Relaxed surfaces of Sc6Ni5Ru (Cmmm)

Miller indices refer to the conventional cell with roughly a = 4.5 Å, b = 13.6 Å, c = 6.3 Å. A slab's termination, or an adsorbate's site, needn't be the most stable one. Unless it was free, the lattice is the bulk crystal's, which may come from another functional.

A (010) slab with O added as an adsorbate (Ni20ORu4Sc24), relaxed in r2SCAN with the first 32 atoms held:
49
Lattice="4.4819 6.2628 0 -4.4819 6.2628 0 0 0 26.1066" pbc="T T F"
Sc -2.241 4.678 6.185
Sc 2.241 4.678 6.185
Sc -2.241 7.847 6.185
Sc 2.241 7.847 6.185
Ni 0 0 6.466
Ni 0 3.131 6.458
Ni 0 6.263 6.466
Ni 0 9.394 6.458
Ru -2.241 3.131 8.424
Ru 2.241 3.131 8.424
Ni -2.241 6.263 8.358
Ni 2.241 6.263 8.358
Sc 0 1.56 8.469
Sc 0 4.703 8.469
Sc 0 7.822 8.469
Sc 0 10.966 8.469
Ni 0 0 10.745
Ni 0 3.131 10.731
Sc -2.241 4.701 10.678
Sc 2.241 4.701 10.678
Ni 0 6.263 10.745
Sc -2.241 7.824 10.678
Sc 2.241 7.824 10.678
Ni 0 9.394 10.731
Sc 0 1.562 12.928
Ni -2.241 3.131 12.876
Ni 2.241 3.131 12.876
Sc 0 4.701 12.928
Ni -2.241 6.263 12.862
Ni 2.241 6.263 12.862
Sc 0 7.824 12.928
Sc 0 10.964 12.928
Sc 2.241 7.783 15.091
Sc -2.241 7.85 15.106
Ru -0.014 3.134 15.188
Sc -2.241 4.703 15.207
Sc 2.241 4.693 15.177
Ni 0 6.255 15.225
Ru 0.014 9.396 15.188
Ni 0 12.518 15.225
Ni 2.241 6.288 17.179
Ni 2.241 9.075 17.201
Ni -2.241 9.339 17.189
Ni -2.241 6.626 17.25
Sc -0.014 1.575 17.429
O -2.241 4.738 17.444
Sc -0.101 4.668 17.415
Sc 0.014 7.838 17.429
Sc 0.101 10.931 17.415
